Relaxed structures: amorphous SiO2/HfO2 with an oxide layer of 75% Sn and 25% B

Each slab has the added oxide between SiO2 below and HfO2 above. Learned potentials melted, quenched and relaxed it. DFT then relaxed only its middle, for up to 12 steps.

A slab (B2Hf24O111Si24Sn6), relaxed in r2SCAN:
167
Lattice="10.5 0 0 0 10.5 0 0 0 29" pbc="T T F"
O 6.786 10.088 5.233
O 9.535 0.22 5.439
O 4.285 0.281 5.426
O 1.712 0.873 5.362
O 4.627 8.132 5.493
O 4.343 5.45 5.74
O 7.779 2.079 5.793
O 3.583 2.873 5.785
O 2.183 6.984 5.808
Si 5.308 9.598 5.844
Si 8.001 0.454 5.971
Si 3.167 1.306 5.994
O 9.868 6.897 6.117
Si 0.483 0.132 6.173
Si 3.774 6.914 6.204
O 8.024 4.979 6.384
O 0.832 9.074 6.447
Si 4.42 4.039 6.568
Si 0.841 7.464 6.596
Si 7.532 3.424 6.716
O 5.934 3.531 6.775
Si 8.569 6.41 7.007
O 7.524 7.674 7.249
O 5.565 9.463 7.441
O 7.997 10.326 7.5
O 0.487 0.898 7.62
O 3.092 1.121 7.599
O 3.866 6.94 7.849
Si 7.041 9.083 8.003
O 8.294 2.97 8.068
O 3.903 4.361 8.082
O 1.005 6.893 8.12
O 9.058 6.115 8.517
Si 1.804 0.98 8.565
Si 3.947 5.738 8.955
O 1.9 9.965 9.164
Si 10.376 6.847 9.28
O 5.537 5.728 9.541
O 10.148 8.426 9.647
O 6.79 8.738 9.6
O 1.557 2.054 9.692
Si 8.109 2.835 9.687
O 6.757 2.06 10.074
O 9.449 2.108 10.169
O 2.982 6.011 10.203
Si 0.884 9.348 10.253
O 8.025 4.279 10.406
Sn 7.204 6.005 10.419
O 4.324 8.172 10.491
O 5.165 0.188 10.628
O 0.13 5.965 10.589
Si 0.376 1.714 10.777
Si 5.59 9.149 10.76
O 0.302 0.105 11.078
O 1.772 8.293 11.082
Si 3.099 7.354 11.162
Si 5.872 1.5 11.337
O 8.408 6.687 11.747
O 4.729 2.552 11.847
O 0.882 2.629 11.974
Si 9.933 6.084 12.09
O 6.154 8.732 12.172
O 6.709 1.052 12.592
O 3.139 6.95 12.717
O 9.984 4.657 12.812
O 0.117 7.223 12.979
O 9.114 2.097 13.066
Si 10.344 3.095 13.11
B 4.547 2.964 13.158
O 2.197 9.797 13.704
O 3.34 2.728 13.763
O 5.583 3.613 13.794
Sn 1.742 7.91 13.785
Si 6.252 8.666 13.841
O 6.453 7.048 13.969
Sn 7.902 0.908 14.186
O 7.612 9.487 14.181
O 0.708 2.932 14.513
O 4.923 9.334 14.553
O 8.119 3.928 14.889
Si 2.333 2.774 15.039
Si 6.538 3.455 15.11
O 9.356 6.573 15.325
Sn 3.23 9.905 15.435
O 6.565 1.871 15.491
Hf 7.39 6.355 15.568
O 9.221 1.117 15.654
O 2.429 1.3 15.813
O 2.148 8.103 15.75
O 2.516 4.038 15.975
Sn 9.527 2.994 16.097
O 6.179 4.665 16.149
B 10.083 6.082 16.334
O 6.876 8.024 16.293
O 10.477 4.768 16.438
O 0.038 6.834 17.411
O 3.055 9.866 17.515
O 0.388 2.598 17.58
O 8.26 2.955 17.747
O 8.105 6.085 17.733
O 0.537 9.78 17.836
O 5.643 9.946 17.841
Hf 1.746 4.428 17.861
O 2.659 6.306 17.901
O 5.705 2.808 17.996
O 5.61 6.375 18.04
Sn 1.591 8.06 17.956
Hf 1.627 1.023 18.112
O 2.843 2.728 18.112
O 8.14 9.901 18.062
Hf 6.81 1.081 18.226
Hf 6.756 8.223 18.217
Hf 6.677 4.614 18.282
O 0.113 4.616 19.233
Hf 9.431 6.328 19.311
Hf 9.511 2.849 19.401
Hf 4.132 6.359 19.397
Hf 4.238 9.843 19.372
Hf 9.59 9.759 19.385
Hf 4.277 2.834 19.471
O 0.11 1.092 19.557
O 0.14 7.97 19.571
O 5.374 1.053 19.724
O 2.8 8.189 19.688
O 5.299 8.159 19.704
O 2.78 0.886 19.802
O 8.047 1.275 19.826
O 2.812 4.591 19.791
O 5.301 4.599 19.758
O 8.107 7.978 19.799
O 8.084 4.546 19.851
O 3.951 2.831 21.495
O 9.202 2.827 21.492
O 3.951 6.33 21.494
O 9.2 6.326 21.492
O 3.951 9.828 21.494
O 9.2 9.826 21.493
O 1.422 2.827 21.691
O 6.673 2.826 21.689
O 1.423 6.329 21.689
O 6.672 6.326 21.688
O 1.423 9.829 21.69
O 6.672 9.827 21.688
Hf 2.535 1.078 21.978
Hf 7.785 1.077 21.974
Hf 2.536 4.58 21.978
Hf 7.786 4.577 21.974
Hf 2.537 8.079 21.977
Hf 7.785 8.077 21.975
Hf 5.2 2.827 23.08
Hf 10.448 2.826 23.078
Hf 5.199 6.326 23.078
Hf 10.448 6.326 23.078
Hf 5.199 9.826 23.079
Hf 10.449 9.826 23.079
O 9.151 1.079 23.45
O 9.151 8.078 23.45
O 1.094 1.076 23.502
O 3.902 1.08 23.453
O 6.344 1.077 23.501
O 1.092 4.577 23.5
O 3.902 4.583 23.454
O 6.344 4.576 23.5
O 9.152 4.578 23.451
O 1.094 8.077 23.502
O 3.902 8.08 23.453
O 6.345 8.076 23.498

A slab (B2Hf24O111Si24Sn6), relaxed in r2SCAN:
167
Lattice="10.5 0 0 0 10.5 0 0 0 29" pbc="T T F"
O 10.209 9.089 5.305
O 7.659 10.104 5.296
O 9.969 1.146 5.393
O 5.818 1.536 5.41
O 5.078 9.391 5.37
O 4.571 6.675 5.486
O 2.568 8.235 5.506
O 1.618 2.688 5.656
Si 9.177 10.267 5.826
Si 6.171 0 5.872
O 4.926 4.071 5.857
O 2.42 5.132 5.897
O 7.561 3.459 6.045
Si 4.148 8.184 5.96
Si 1.2 8.951 6.02
O 1.77 10.483 6.032
Si 0.911 1.338 6.162
Si 6.017 2.934 6.25
Si 4.015 5.354 6.275
Si 1.333 4.062 6.49
O 10.188 4.301 6.497
Si 8.727 3.839 7.134
O 0.701 8.116 7.324
O 6.209 0.022 7.502
O 9.097 10.41 7.466
O 4.386 8.223 7.582
O 0.667 1.459 7.761
O 5.759 2.565 7.82
O 4.184 5.686 7.883
O 1.819 3.884 8.012
O 8.077 5.046 7.995
O 8.884 2.545 8.108
Si 9.695 1.157 8.352
Si 5.887 1.155 8.611
Si 4.749 7.035 8.643
O 6.361 6.863 8.853
Si 0.97 7.788 8.858
O 4.327 0.854 9.02
O 1.351 6.241 9.096
O 2.169 8.783 9.329
Si 1.769 4.705 9.381
Si 7.287 5.526 9.38
O 10.135 8.31 9.706
O 9.914 0.842 9.893
O 6.705 1.448 9.949
O 6.479 4.179 10.076
O 4.204 7.407 10.095
O 0.61 3.971 10.23
O 3.168 4.53 10.204
Si 3.63 0.89 10.456
O 2.053 1.245 10.567
O 8.303 5.924 10.594
Si 3.127 8.502 10.624
Si 6.363 2.766 10.884
Si 0.529 0.898 11.075
O 4.422 2.335 11.103
O 3.849 9.913 11.058
Si 9.692 8.848 11.206
O 8.306 9.654 11.526
Si 3.519 3.783 11.595
O 2.261 7.814 11.745
O 0.4 9.905 11.709
Si 0.552 3.659 11.821
O 0.041 2.122 12.025
Si 9.021 6.035 12.088
O 9.818 7.476 12.09
O 7.239 2.444 12.166
O 2.109 3.601 12.361
O 10.075 4.799 12.388
O 4.692 4.38 12.467
Sn 7.571 0.519 12.878
O 5.644 0.463 13.168
O 7.976 6.022 13.291
Sn 1.593 8.335 13.522
O 2.738 9.926 13.7
B 4.839 4.61 13.87
O 5.213 5.865 14.138
O 1.787 6.499 14.054
O 8.582 0.504 14.483
O 0.17 9.104 14.545
Sn 4.425 10.271 14.539
O 4.595 3.617 14.745
Si 8.236 5.967 14.934
O 5.366 8.71 15.019
O 0.785 1.681 15.201
O 9.807 6.238 15.188
O 1.949 3.792 15.384
O 7.737 4.518 15.477
B 0.795 2.96 15.591
Hf 1.122 5.686 15.705
Sn 5.143 6.945 15.746
O 7.417 7.149 15.694
Hf 10.151 0.063 15.751
O 3.87 0.923 16.067
O 10.335 3.783 16.116
Hf 3.573 2.892 16.298
O 3.183 6.671 16.293
O 9.303 1.578 16.972
Hf 8.492 3.605 17.082
O 9.123 9.345 17.328
O 1.05 9.896 17.341
O 5.87 6.667 17.54
O 1.997 2.21 17.686
O 7.042 2.241 17.735
O 0.977 6.138 17.681
O 4.646 3.311 17.794
Hf 7.865 7.599 17.806
O 3.697 9.058 17.819
O 6.654 9.444 17.751
Sn 2.73 0.317 17.948
O 8.589 5.633 17.872
Sn 8.005 0.469 18.118
Hf 2.82 7.164 18.31
O 3.587 5.43 18.774
O 9.49 3.637 18.894
O 4.334 0.725 19.079
Hf 0.495 2.348 19.23
Hf 5.636 2.362 19.208
Hf 10.256 5.627 19.196
O 9.446 7.601 19.199
Hf 0.068 9.32 19.163
Hf 5.281 9.303 19.249
Hf 5.374 5.877 19.329
O 9.549 0.595 19.419
O 1.566 0.491 19.697
O 6.469 4.159 19.736
O 4.264 7.622 19.728
O 6.796 7.61 19.658
O 1.476 7.829 19.677
O 6.74 0.593 19.751
O 1.261 4.132 19.759
O 0.269 2.369 21.361
O 5.519 2.372 21.366
O 0.274 5.872 21.364
O 5.522 5.87 21.365
O 0.272 9.374 21.364
O 5.522 9.373 21.366
O 2.797 2.371 21.563
O 8.048 2.37 21.561
O 2.801 5.869 21.562
O 8.05 5.871 21.559
O 2.8 9.371 21.562
O 8.049 9.371 21.568
Hf 1.687 0.62 21.847
Hf 1.687 4.121 21.848
Hf 6.936 4.12 21.848
Hf 1.689 7.62 21.848
Hf 6.938 7.62 21.85
Hf 6.937 0.621 21.851
Hf 9.524 2.369 22.949
Hf 9.523 5.869 22.949
Hf 4.272 2.37 22.953
Hf 4.274 5.869 22.951
Hf 4.274 9.371 22.951
Hf 9.526 9.369 22.952
O 0.322 0.621 23.321
O 5.57 0.622 23.323
O 0.319 4.12 23.319
O 5.57 4.119 23.322
O 0.321 7.622 23.32
O 5.571 7.619 23.322
O 3.129 0.621 23.374
O 8.38 0.622 23.377
O 3.128 4.121 23.377
O 8.378 4.12 23.372
O 3.13 7.621 23.373
O 8.38 7.618 23.376

A slab (B2Hf24O111Si24Sn6), relaxed in r2SCAN:
167
Lattice="10.5 0 0 0 10.5 0 0 0 30" pbc="T T F"
O 7.376 3.233 5.39
O 6.539 0.26 5.798
Si 7.037 1.801 6.175
O 9.09 5.178 6.29
O 6.461 5.6 6.344
Si 7.638 4.477 6.431
O 8.537 1.467 6.703
O 4.227 7.091 6.804
O 10.352 9.984 6.76
O 5.668 2.308 6.915
O 6.605 8.215 6.863
O 0.634 2.072 6.983
O 10.481 7.232 7.018
Si 6.073 9.755 7.015
Si 5.798 6.813 7.173
O 4.453 9.65 7.152
Si 9.944 0.983 7.29
O 2.06 8.692 7.285
O 3.15 3.108 7.38
O 0.946 4.693 7.392
Si 10.15 5.696 7.416
Si 0.469 8.68 7.535
Si 3.575 8.362 7.622
Si 1.544 3.213 7.721
O 7.687 3.846 7.929
Si 4.573 2.698 8.041
O 6.627 10.364 8.431
O 5.784 6.479 8.781
O 9.738 0.863 8.89
O 9.519 5.755 8.909
O 4.537 1.378 8.997
O 5.279 3.87 8.956
O 0.088 8.867 9.118
O 3.736 7.984 9.211
O 1.504 2.949 9.309
Si 6.876 3.673 9.314
Si 5.978 0.838 9.562
O 6.973 2.11 9.783
Si 4.983 7.268 9.983
Si 10.245 10.188 9.985
Si 9.11 5.242 10.344
O 7.62 4.588 10.4
O 6.124 8.26 10.615
Si 1.106 3.394 10.822
O 1.143 10.462 10.816
O 10.278 4.282 10.865
O 5.589 0.254 10.995
O 9.087 9.706 11.036
O 9.1 6.532 11.279
O 4.279 6.599 11.301
B 1.559 1.026 11.578
O 0.66 2.069 11.639
O 2.405 4.035 11.554
Si 5.855 9.38 11.769
O 2.787 1.145 12.193
O 4.587 8.866 12.616
Si 8.681 9.351 12.573
O 7.111 9.722 12.731
Si 4.19 7.299 12.794
Sn 3.358 2.955 12.914
Si 9.309 6.437 12.864
O 4.9 4.136 13.237
O 0.359 6.4 13.286
O 8.685 7.864 13.297
O 8.663 5.03 13.356
O 9.702 10.188 13.476
O 2.778 7.188 13.578
O 5.365 6.634 13.701
O 7.667 2.549 14.281
O 1.957 3.008 14.368
Si 5.363 5.168 14.403
Si 1.358 7.081 14.366
O 4.338 1.938 14.566
Si 8.196 4.081 14.596
O 0.726 8.488 14.884
Si 10.355 9.888 14.938
O 3.373 9.927 15.023
O 6.837 4.853 15.076
Sn 6.2 1.615 15.217
O 0.693 0.698 15.288
Sn 2.553 1.21 15.459
O 9.466 3.989 15.635
O 1.433 5.989 15.6
Sn 0.944 4.101 15.718
O 4.452 5.229 15.73
O 6.185 10.187 15.723
O 9.133 9.956 16.015
O 5.889 7.89 16.631
Hf 4.26 9.359 16.622
Sn 7.576 8.97 16.68
O 1.75 2.803 16.946
O 6.282 2.108 17.073
O 8.711 7.395 17.068
O 3.297 7.662 17.159
O 2.963 0.5 17.297
Hf 5.157 6.119 17.363
O 6.616 5.048 18.22
O 3.639 5.188 18.416
O 7.762 10.171 18.426
O 0.611 5.549 18.48
O 4.936 10.146 18.479
O 0.52 0.238 18.551
O 0.632 8.033 18.562
Hf 2.059 1.693 18.745
Hf 2.338 6.848 18.723
Hf 9.248 1.224 18.787
Hf 9.448 6.933 18.776
Hf 5.819 1.607 18.919
O 4.004 2.409 18.853
O 0.059 2.726 19.085
O 7.813 2.538 19.228
O 4.774 7.411 19.161
O 7.255 7.401 19.358
Hf 7.286 4.391 19.942
B 5.932 7.161 20.001
Hf 3.93 4.11 20.096
Hf 0.616 4.368 20.114
O 2.483 8.326 20.15
Hf 0.732 9.441 20.067
Hf 4.259 9.315 20.174
O 2.198 3.114 20.317
O 9.206 5.33 20.322
O 9.416 8.357 20.301
Sn 7.571 9.261 20.282
O 2.401 0.343 20.432
O 5.731 3.203 20.387
O 5.976 0.327 20.604
O 9.3 0.418 20.567
O 2.28 5.652 20.569
O 5.821 5.822 20.613
O 5.86 8.27 20.971
O 0.585 4.493 22.244
O 4.079 4.494 22.243
O 7.582 4.498 22.238
O 0.579 9.744 22.241
O 4.088 9.745 22.239
O 7.578 9.746 22.241
O 0.581 1.769 22.441
O 4.084 1.769 22.434
O 7.582 1.774 22.425
O 0.584 7.019 22.436
O 4.082 7.021 22.432
O 7.581 7.022 22.433
Hf 2.331 0.657 22.724
Hf 5.834 0.654 22.723
Hf 9.329 0.656 22.724
Hf 2.333 5.904 22.728
Hf 5.831 5.906 22.723
Hf 9.331 5.907 22.724
Hf 0.582 3.242 23.828
Hf 4.084 3.239 23.825
Hf 7.582 3.24 23.82
Hf 0.582 8.49 23.824
Hf 4.083 8.49 23.823
Hf 7.581 8.491 23.825
O 5.836 2.089 24.248
O 2.331 4.532 24.202
O 5.83 4.531 24.194
O 9.33 4.534 24.195
O 9.332 7.342 24.25
O 2.332 9.783 24.192
O 5.831 9.783 24.199
O 9.327 9.784 24.196
O 2.333 2.091 24.251
O 9.327 2.092 24.251
O 2.333 7.343 24.252
O 5.83 7.34 24.25

A slab (B2Hf24O111Si24Sn6), relaxed in r2SCAN:
167
Lattice="10.5 0 0 0 10.5 0 0 0 29" pbc="T T F"
O 6.931 1.698 5.08
O 6.355 4.455 5.309
O 7.755 9.486 5.304
O 8.863 3.273 5.429
O 6.727 7.056 5.579
Si 7.271 3.165 5.724
O 9.401 7.14 5.667
Si 6.895 0.259 5.881
O 0.881 2.665 5.917
O 5.298 10.439 5.884
O 4.234 6.1 5.994
Si 8.002 7.991 5.966
Si 5.842 5.8 6.125
O 1.516 6.285 6.133
O 3.029 1.208 6.502
O 3.01 3.944 6.524
Si 10.006 3.238 6.566
Si 2.876 5.554 6.718
Si 10.464 6.344 6.673
Si 2.219 2.569 6.836
O 10.113 4.796 7.012
Si 4.367 0.51 7.087
O 7.133 3.147 7.337
O 7.339 0.576 7.44
O 8.03 8.326 7.55
O 6.109 5.636 7.712
O 9.803 2.257 7.885
O 5.075 1.674 7.99
O 4.183 9.731 8.049
O 10.271 7.116 8.097
Si 6.678 1.872 8.207
O 2.779 5.827 8.317
O 1.797 2.549 8.416
Si 8.895 7.682 8.755
Si 0.366 2.276 9.122
Si 6.24 6.529 9.064
O 5.713 8.069 9.09
O 7.837 6.538 9.372
Si 4.412 8.956 9.414
O 7.286 1.996 9.688
Si 3.535 5.393 9.728
O 0.178 0.825 9.821
O 3.054 8.233 9.931
O 3.723 3.812 10.036
O 5.078 5.886 9.992
O 9.133 8.641 10.009
O 0.302 3.395 10.311
O 4.729 10.081 10.542
O 2.648 5.952 10.95
O 0.635 7.471 11.065
Si 2.236 7.485 11.149
Si 7.356 2.556 11.219
O 2.169 0.201 11.258
O 6.147 3.608 11.304
Si 0.565 0.461 11.355
Si 4.547 3.445 11.391
Si 3.722 0.391 11.489
Si 9.798 8.294 11.456
O 4.251 1.868 11.58
O 8.68 3.361 11.7
Si 10.285 3.201 11.857
O 10.299 9.726 12.002
O 7.243 1.284 12.202
O 0.174 1.692 12.293
O 4.065 4.285 12.65
O 8.876 7.577 12.556
O 2.661 8.149 12.561
O 0.482 4.073 13.033
O 4.07 10.298 13.007
O 6.557 9.071 13.123
Sn 6.058 0.427 13.451
Si 2.963 9.208 13.737
B 1.444 3.783 14.005
O 5.151 2.123 14.236
Sn 7.944 8.248 14.191
O 1.756 10.158 14.193
O 1.749 2.496 14.462
O 2.218 4.78 14.525
Sn 4.071 4.048 14.576
O 9.079 10.117 14.811
O 3.736 8.516 14.932
O 5.502 5.25 15.257
O 9.592 7.908 15.333
O 6.63 0.185 15.418
B 9.932 9.214 15.452
Hf 1.544 0.973 15.713
O 6.726 7.634 15.776
Sn 5.274 1.506 16.153
O 3.563 0.356 16.255
Sn 8.473 0.969 16.319
O 10.258 1.892 16.27
Si 5.631 6.477 16.284
O 0.386 9.63 16.334
O 3.934 3.062 16.353
O 7.082 2.484 16.54
O 4.18 6.923 16.855
Sn 3.695 8.846 16.898
O 8.447 9.827 17.605
O 6.364 6.273 17.772
O 1.346 6.723 17.82
O 1.79 1.543 17.925
Hf 0.221 8.27 18.017
O 5.366 9.23 17.987
O 8.835 4.183 18.123
O 2.152 9.235 18.092
O 5.303 1.506 18.179
O 8.949 7.21 18.153
Hf 7.203 8.263 18.193
O 8.789 1.738 18.312
Hf 3.488 2.851 18.331
Hf 0.06 3.004 18.467
O 1.994 4.097 18.467
Hf 7.081 3.086 18.602
O 5.073 4.033 18.741
Hf 1.708 5.837 19.535
O 0.063 9.741 19.486
Hf 1.951 0.211 19.608
Hf 8.889 5.688 19.567
Hf 5.483 5.777 19.625
Hf 5.336 0.121 19.693
Hf 8.829 0.296 19.674
O 7.159 9.636 19.798
O 0.054 4.53 19.855
O 7.182 4.57 19.982
O 3.618 6.524 19.979
O 7.057 7.112 20.021
O 7.063 1.725 20.114
O 0.134 1.761 20.061
O 3.481 1.808 20.061
O 0.134 7.091 20.077
O 3.638 9.765 20.067
O 1.853 0.604 21.74
O 5.356 0.604 21.739
O 8.851 0.598 21.737
O 8.857 5.848 21.735
O 1.847 5.852 21.738
O 5.354 5.855 21.735
O 1.854 3.129 21.928
O 5.353 3.13 21.926
O 8.853 3.124 21.932
O 1.853 8.379 21.929
O 5.353 8.381 21.927
O 8.855 8.375 21.928
Hf 0.103 2.01 22.22
Hf 3.603 2.013 22.221
Hf 7.102 2.011 22.222
Hf 0.103 7.259 22.222
Hf 3.602 7.264 22.218
Hf 7.102 7.262 22.216
Hf 1.853 4.596 23.32
Hf 5.353 4.597 23.317
Hf 8.853 4.596 23.32
Hf 1.853 9.846 23.321
Hf 5.354 9.847 23.32
Hf 8.853 9.844 23.32
O 0.101 0.636 23.692
O 3.603 0.638 23.691
O 7.104 0.638 23.696
O 0.104 3.445 23.746
O 3.604 3.447 23.746
O 7.1 3.448 23.746
O 0.1 5.886 23.696
O 3.601 5.888 23.688
O 7.102 5.889 23.688
O 0.104 8.695 23.748
O 3.604 8.696 23.748
O 7.102 8.696 23.743

A slab (B2Hf24O111Si24Sn6), relaxed in r2SCAN:
167
Lattice="10.5 0 0 0 10.5 0 0 0 29" pbc="T T F"
O 0.493 5.216 5.022
O 2.573 7.153 5.21
O 10.473 7.84 5.465
O 10.097 2.412 5.625
Si 1.056 6.641 5.647
O 5.292 7.533 5.729
O 3.752 9.564 5.762
O 7.954 8.522 5.875
Si 0.107 3.94 6.014
O 7.368 5.939 6.09
Si 3.743 7.962 6.062
O 5.491 1.182 6.228
Si 6.806 7.455 6.345
Si 9.496 8.738 6.417
O 10.063 10.273 6.352
O 2.925 1.389 6.501
Si 4.159 0.345 6.654
Si 9.605 1.288 6.734
O 1.523 3.655 6.718
O 8.011 1.134 6.762
O 6.892 3.44 6.882
O 9.396 4.462 6.952
Si 7.82 4.749 7.115
Si 6.64 1.864 7.159
O 1.114 6.364 7.239
Si 2.595 2.684 7.391
O 3.295 7.754 7.626
O 3.906 3.559 7.711
O 6.683 7.696 7.957
O 9.544 8.254 7.978
O 10.08 1.79 8.228
O 5.128 5.672 8.179
O 4.412 10.347 8.19
Si 2.109 6.927 8.371
O 7.615 5.301 8.633
O 6.284 1.548 8.725
O 2.072 2.208 8.828
Si 4.027 4.717 8.832
Si 6.416 6.373 8.841
O 2.73 5.638 9.12
Si 5.613 0.181 9.275
Si 0.559 2.192 9.427
Si 10.056 7.582 9.351
O 1.189 7.824 9.387
O 9.887 5.99 9.531
O 6.826 9.636 9.497
O 0.374 3.658 10.056
O 4.427 4.075 10.277
O 6.582 7.098 10.323
O 9.034 8.274 10.421
O 0.163 1.064 10.523
Si 7.419 8.525 10.522
O 5.014 0.357 10.745
Si 9.961 4.838 10.675
O 8.549 4.18 11.111
O 2.536 0.823 11.241
Si 1.044 0.648 11.799
Si 3.991 0.801 11.884
Si 4.586 3.865 11.895
O 0.128 5.605 11.957
O 7.283 9.183 12.005
O 6.079 4.23 12.334
O 0.883 9.612 12.287
O 4.332 2.309 12.356
O 7.633 1.338 12.576
Sn 7.745 3.3 12.682
O 3.548 4.858 12.676
O 0.728 1.678 13.012
O 4.997 7.948 13.028
O 3.96 10.142 13.065
Si 7.77 10.318 13.085
B 3.897 8.746 13.155
Sn 9.556 6.014 13.545
O 2.752 8.07 13.526
O 9.263 9.984 13.588
O 7.736 6.76 13.694
Si 0.179 9.177 13.694
O 9.299 3.984 13.791
Sn 3.222 6.197 14.019
O 0.064 7.621 13.966
Hf 6.433 7.982 14.417
O 6.851 9.911 14.36
O 7.198 3.369 14.759
Sn 1.024 1.281 14.896
O 0.902 9.832 15.017
O 2.868 1.566 15.28
O 2.089 5.474 15.435
O 4.731 6.619 15.397
O 5.522 1.84 15.464
B 6.697 2.397 15.585
O 9.507 5.658 15.577
O 4.748 9.082 15.691
O 10.339 2.345 15.939
Hf 8.981 3.663 15.869
Hf 4.263 0.501 16.078
Si 4.21 7.759 16.454
O 7.217 7.862 16.481
O 7.631 2.103 16.588
O 2.626 7.83 16.744
Sn 8.607 6.585 17.086
Hf 1.686 5.816 17.36
O 3.06 0.071 17.648
O 10.464 7.224 17.591
O 8.562 4.683 17.768
O 0.261 0.006 17.947
O 5.538 0.291 17.916
O 0.683 4.214 17.859
O 4.927 7.7 17.92
O 5.66 3.418 18.052
Hf 1.715 9.18 18.16
Sn 6.834 1.846 18.439
Hf 6.706 8.889 18.42
O 3.323 5.354 18.503
O 7.903 10.416 18.845
O 8.218 7.537 18.94
O 1.808 7.21 19.108
O 8.591 2.313 19.198
Hf 9.988 3.768 19.351
Hf 4.392 3.859 19.442
Hf 9.744 0.522 19.518
O 3.214 2.219 19.468
Hf 4.082 0.495 19.554
Hf 3.906 7.201 19.677
Hf 10.138 7.345 19.661
O 3.035 9.222 19.746
O 5.684 1.88 20.125
O 0.392 2.11 20.078
O 5.616 8.903 20.055
O 0.245 9.184 20.077
O 0.088 5.512 20.161
O 5.235 5.671 20.151
O 4.323 0.331 21.741
O 9.574 0.328 21.737
O 4.324 3.835 21.743
O 9.575 3.83 21.733
O 4.323 7.331 21.744
O 9.572 7.329 21.734
O 1.603 0.328 21.94
O 6.853 0.327 21.927
O 1.605 3.826 21.937
O 6.854 3.828 21.928
O 1.604 7.329 21.939
O 6.85 7.325 21.935
Hf 0.491 2.077 22.222
Hf 5.739 2.077 22.218
Hf 0.491 5.578 22.219
Hf 5.736 5.575 22.226
Hf 0.49 9.077 22.222
Hf 5.738 9.078 22.221
Hf 3.078 0.328 23.328
Hf 8.324 0.325 23.319
Hf 3.076 3.827 23.329
Hf 8.326 3.825 23.318
Hf 3.076 7.328 23.33
Hf 8.327 7.324 23.32
O 4.374 2.081 23.695
O 7.18 2.075 23.742
O 9.622 2.08 23.693
O 1.93 5.578 23.75
O 4.373 5.578 23.705
O 7.181 5.573 23.748
O 9.622 5.575 23.69
O 4.375 9.08 23.699
O 7.182 9.079 23.743
O 9.623 9.074 23.693
O 1.931 2.078 23.754
O 1.932 9.078 23.753
